Relaxed structures: Pm-3m TbZn(110) on C2221 Y3TaO7(100)

4 cells of TbZn(110) on 1 of Y3TaO7(100), with [001] along [001]; the film is strained by +4.7% and +4.3% in the plane and −3.3% along its normal. The learned potential PET-MAD placed the film on the substrate, for up to three pairs of terminations. DFT then relaxed up to 6 Å on each side of the interface, with the rest of the substrate held and the rest of the film rigid, and the same atoms of each slab alone.

The interface (70 O, 10 Ta, 20 Tb, 30 Y and 20 Zn atoms), relaxed in r2SCAN+rVV10:
150
Lattice="7.4245 0 0 0 10.4666 0 0 0 43.2" pbc="T T F"
O 0.413 5.611 6.728
Y 1.815 3.129 6.94
O 3.755 4.042 7.018
Y 1.049 7.57 7.327
O 2.961 6.764 7.481
O 7.152 3.184 7.723
O 2.068 1.515 8.237
O 5.766 9.066 8.342
Ta 7.239 4.912 8.42
Ta 3.649 5.288 8.422
O 5.527 5.796 8.503
O 1.768 9.242 8.562
O 1.812 4.465 8.67
Y 3.767 0.017 8.837
O 5.461 1.238 8.825
Y 7.32 0.109 8.889
O 0.408 6.809 9.256
O 3.895 3.985 10.039
Y 5.638 7.654 10.004
O 3.587 6.558 10.114
Y 1.843 2.89 10.306
O 7.234 4.229 10.281
Y 5.589 2.62 10.463
Y 1.926 7.981 10.506
O 0.251 1.337 10.751
O 4.019 9.2 10.763
O 7.191 9.176 10.767
O 3.355 1.291 10.856
Y 3.76 5.263 12.027
Ta 0 0 12.271
Ta 3.712 0 12.256
O 5.568 0.704 12.264
O 5.568 3.781 12.264
O 1.856 3.882 12.264
O 5.568 6.585 12.264
O 1.856 6.686 12.264
O 1.856 9.762 12.264
Y 0 5.233 12.458
O 0.308 1.335 13.636
O 7.117 9.132 13.636
O 3.524 1.288 13.787
O 3.9 9.179 13.787
Y 5.622 2.433 13.998
Y 1.802 8.034 13.998
Y 1.91 2.801 14.254
Y 5.515 7.666 14.254
O 7.236 3.945 14.466
O 0.188 6.521 14.466
O 4.02 3.898 14.617
O 3.405 6.568 14.617
Y 3.712 0 15.794
O 5.568 1.351 15.989
O 1.856 1.453 15.989
O 1.856 4.529 15.989
Ta 0 5.233 15.997
Ta 3.712 5.233 15.982
O 5.568 5.938 15.989
O 5.568 9.014 15.989
O 1.856 9.116 15.989
Y 0 0 16.184
O 7.117 3.898 17.361
O 0.308 6.568 17.361
O 3.9 3.945 17.513
O 3.524 6.521 17.513
Y 1.802 2.801 17.724
Y 5.622 7.666 17.724
Y 5.515 2.433 17.98
Y 1.91 8.034 17.98
O 0.188 1.288 18.191
O 7.236 9.179 18.191
O 3.405 1.335 18.343
O 4.02 9.132 18.343
Y 3.712 5.233 19.52
O 5.645 6.522 19.648
Ta 3.713 0.002 19.693
O 5.584 0.72 19.749
O 1.774 6.635 19.658
O 1.855 9.745 19.717
Ta 0.024 10.454 19.707
O 1.93 3.787 19.848
O 5.503 3.771 19.765
Y 0.056 5.159 19.919
O 3.947 9.063 21.14
O 7.072 9.097 21.05
O 3.428 1.234 21.225
O 0.339 1.205 21.262
Y 5.627 2.424 21.447
Y 1.817 7.899 21.448
Y 5.55 7.545 21.599
O 3.518 6.316 21.69
O 7.313 3.855 21.912
O 0.166 6.441 21.949
Y 1.95 2.75 21.982
O 4.038 3.67 22.586
O 1.74 9.312 23.087
Y 3.711 10.219 23.086
O 5.492 1.176 23.235
Y 7.264 10.288 23.188
Ta 3.614 5.472 23.447
O 5.519 6.102 23.402
O 5.588 8.892 23.431
Ta 7.292 5.11 23.486
O 1.79 4.7 23.599
O 2.497 1.512 23.96
O 6.409 3.778 24.463
O 3.177 7.016 24.462
Y 4.49 2.572 24.599
O 0.029 6.096 25.223
Y 5.516 7.692 25.16
O 4.034 4.736 25.287
Tb 1.992 0.585 26.002
Tb 2.131 5.947 26.244
Tb 5.953 4.795 26.6
Zn 0.397 8.732 26.966
Zn 3.457 8.752 27.033
Tb 5.662 0.304 27.16
Zn 0.183 2.498 27.157
Zn 3.762 2.497 27.375
Zn 0.524 0.278 29.031
Zn 3.406 0.286 29.086
Zn 3.844 5.405 29.097
Tb 5.624 7.993 29.113
Zn 0.105 5.525 29.183
Tb 1.913 8.049 29.331
Tb 1.881 3.016 29.379
Tb 5.684 2.943 29.493
Tb 1.957 0.29 31.753
Tb 5.669 0.29 31.753
Zn 0.101 2.907 31.753
Zn 3.813 2.907 31.753
Tb 1.957 5.523 31.753
Tb 5.669 5.523 31.753
Zn 0.101 8.14 31.753
Zn 3.813 8.14 31.753
Zn 0.102 0.287 34.202
Zn 3.814 0.287 34.202
Tb 1.96 2.905 34.171
Tb 5.673 2.905 34.171
Zn 0.102 5.521 34.202
Zn 3.814 5.521 34.202
Tb 1.96 8.138 34.171
Tb 5.673 8.138 34.171
Tb 1.953 0.286 36.541
Tb 5.665 0.286 36.541
Tb 1.953 5.519 36.541
Tb 5.665 5.519 36.541
Zn 0.099 2.902 36.55
Zn 3.811 2.902 36.55
Zn 0.099 8.136 36.55
Zn 3.811 8.136 36.55

The strained slab of Pm-3m TbZn(110) alone (20 Tb and 20 Zn atoms), relaxed in r2SCAN+rVV10:
40
Lattice="7.4245 0 0 0 10.4666 0 0 0 23.04" pbc="T T F"
Zn 0.131 2.887 6.716
Zn 3.843 2.887 6.716
Zn 0.131 8.12 6.716
Zn 3.843 8.12 6.716
Tb 1.988 0.27 6.751
Tb 5.7 0.27 6.751
Tb 1.988 5.503 6.751
Tb 5.7 5.503 6.751
Zn 0.131 0.27 9.082
Zn 3.844 0.27 9.082
Tb 1.986 2.887 9.087
Tb 5.698 2.887 9.087
Zn 0.131 5.503 9.082
Zn 3.844 5.503 9.082
Tb 1.986 8.12 9.087
Tb 5.698 8.12 9.087
Tb 1.987 0.271 11.519
Tb 5.699 0.271 11.519
Zn 0.131 2.887 11.519
Zn 3.843 2.887 11.519
Tb 1.987 5.504 11.519
Tb 5.699 5.504 11.519
Zn 0.131 8.121 11.519
Zn 3.843 8.121 11.519
Tb 1.99 2.885 13.936
Tb 5.702 2.885 13.936
Tb 1.99 8.119 13.936
Tb 5.702 8.119 13.936
Zn 0.132 0.268 13.968
Zn 3.844 0.268 13.968
Zn 0.132 5.501 13.968
Zn 3.844 5.501 13.968
Tb 1.983 0.267 16.306
Tb 5.696 0.267 16.306
Zn 0.129 2.883 16.316
Zn 3.841 2.883 16.316
Tb 1.983 5.5 16.306
Tb 5.696 5.5 16.306
Zn 0.129 8.116 16.316
Zn 3.841 8.116 16.316

The interface (70 O, 10 Ta, 20 Tb, 30 Y and 20 Zn atoms), relaxed in r2SCAN+rVV10:
150
Lattice="7.4245 0 0 0 10.4666 0 0 0 44.8" pbc="T T F"
O 3.774 9.032 7.055
Y 2.032 7.79 7.298
Y 5.387 7.5 7.412
O 0.135 6.504 7.482
O 3.511 6.337 7.551
O 4.539 3.683 8.061
O 5.846 8.801 8.929
O 1.843 4.64 8.954
Ta 3.817 4.973 8.999
Y 3.717 10.335 8.975
O 1.893 1.14 9.067
O 5.585 5.987 9.114
O 1.731 8.833 9.07
Ta 0.07 5.366 9.154
O 5.502 1.006 9.355
Y 7.42 10.43 9.479
O 7.055 3.767 10.039
Y 1.805 2.714 10.585
O 0.275 6.437 10.634
O 3.564 6.517 10.633
O 3.789 3.909 10.663
Y 5.551 7.633 10.845
Y 5.457 2.421 10.986
Y 1.97 7.976 11.116
O 0.203 1.313 11.323
O 7.219 9.139 11.336
O 3.978 9.224 11.263
O 3.346 1.372 11.532
Y 3.68 5.197 12.589
Ta 0 0 12.82
Ta 3.712 0 12.805
O 5.568 0.704 12.813
O 5.568 3.781 12.813
O 1.856 3.882 12.813
O 5.568 6.585 12.813
O 1.856 6.686 12.813
O 1.856 9.762 12.813
Y 0 5.233 13.008
O 0.308 1.335 14.185
O 7.117 9.132 14.185
O 3.524 1.288 14.336
O 3.9 9.179 14.336
Y 5.622 2.433 14.547
Y 1.802 8.034 14.547
Y 1.91 2.801 14.803
Y 5.515 7.666 14.803
O 7.236 3.945 15.015
O 0.188 6.521 15.015
O 4.02 3.898 15.166
O 3.405 6.568 15.166
Y 3.712 0 16.343
O 5.568 1.351 16.538
O 1.856 1.453 16.538
O 1.856 4.529 16.538
Ta 0 5.233 16.546
Ta 3.712 5.233 16.531
O 5.568 5.938 16.538
O 5.568 9.014 16.538
O 1.856 9.116 16.538
Y 0 0 16.733
O 7.117 3.898 17.911
O 0.308 6.568 17.911
O 3.9 3.945 18.062
O 3.524 6.521 18.062
Y 1.802 2.801 18.273
Y 5.622 7.666 18.273
Y 5.515 2.433 18.529
Y 1.91 8.034 18.529
O 0.188 1.288 18.74
O 7.236 9.179 18.74
O 3.405 1.335 18.892
O 4.02 9.132 18.892
Y 3.712 5.233 20.069
O 1.829 6.636 20.23
Ta 3.705 10.466 20.246
Ta 0.014 0.022 20.258
O 5.577 0.664 20.271
O 5.512 3.772 20.338
O 5.608 6.571 20.255
O 1.85 9.729 20.258
O 1.9 3.84 20.372
Y 0.026 5.179 20.522
O 0.354 1.353 21.591
O 3.93 9.132 21.722
O 3.505 1.305 21.753
O 7.176 9.186 21.76
Y 1.806 7.966 21.935
Y 5.631 2.359 22.065
Y 5.578 7.639 22.239
O 3.5 6.384 22.418
Y 1.917 2.727 22.511
O 0.183 6.498 22.508
O 7.243 3.876 22.552
O 4.106 3.655 23.169
O 5.668 1.041 23.739
Y 3.741 10.442 23.686
Ta 3.704 5.301 23.923
O 2.015 8.866 23.91
Y 0.058 10.37 23.888
O 1.835 1.177 23.998
O 1.865 4.704 24.006
O 5.569 5.989 24.018
Ta 7.364 5.073 24.077
O 5.322 8.821 24.069
O 6.885 3.917 25.427
O 0.267 6.394 25.636
O 3.52 6.163 25.707
Y 5.803 7.698 25.735
Y 1.854 7.907 25.803
O 0.014 9.274 25.9
Tb 7.353 4.802 27.393
Tb 7.364 10.272 27.837
Tb 3.641 5.376 27.875
Zn 5.297 2.612 28.221
Zn 1.967 2.659 28.189
Tb 3.607 10.436 28.292
Zn 5.105 8.045 28.456
Zn 2.074 8.065 28.586
Zn 1.692 4.883 30.341
Tb 7.354 2.298 30.433
Zn 5.559 4.858 30.357
Tb 7.294 7.488 30.436
Zn 1.678 9.976 30.528
Zn 5.565 10.021 30.498
Tb 3.624 2.362 30.596
Tb 3.627 7.418 30.835
Zn 1.766 2.326 32.969
Zn 5.479 2.326 32.969
Tb 3.623 4.943 32.969
Tb 7.335 4.943 32.969
Zn 1.766 7.559 32.969
Zn 5.479 7.559 32.969
Tb 3.623 10.176 32.969
Tb 7.335 10.176 32.969
Tb 3.626 2.324 35.386
Tb 7.338 2.324 35.386
Zn 1.767 4.94 35.418
Zn 5.479 4.94 35.418
Tb 3.626 7.558 35.386
Tb 7.338 7.558 35.386
Zn 1.767 10.174 35.418
Zn 5.479 10.174 35.418
Zn 1.764 2.322 37.766
Zn 5.477 2.322 37.766
Tb 3.619 4.939 37.757
Tb 7.331 4.939 37.757
Zn 1.764 7.555 37.766
Zn 5.477 7.555 37.766
Tb 3.619 10.172 37.757
Tb 7.331 10.172 37.757
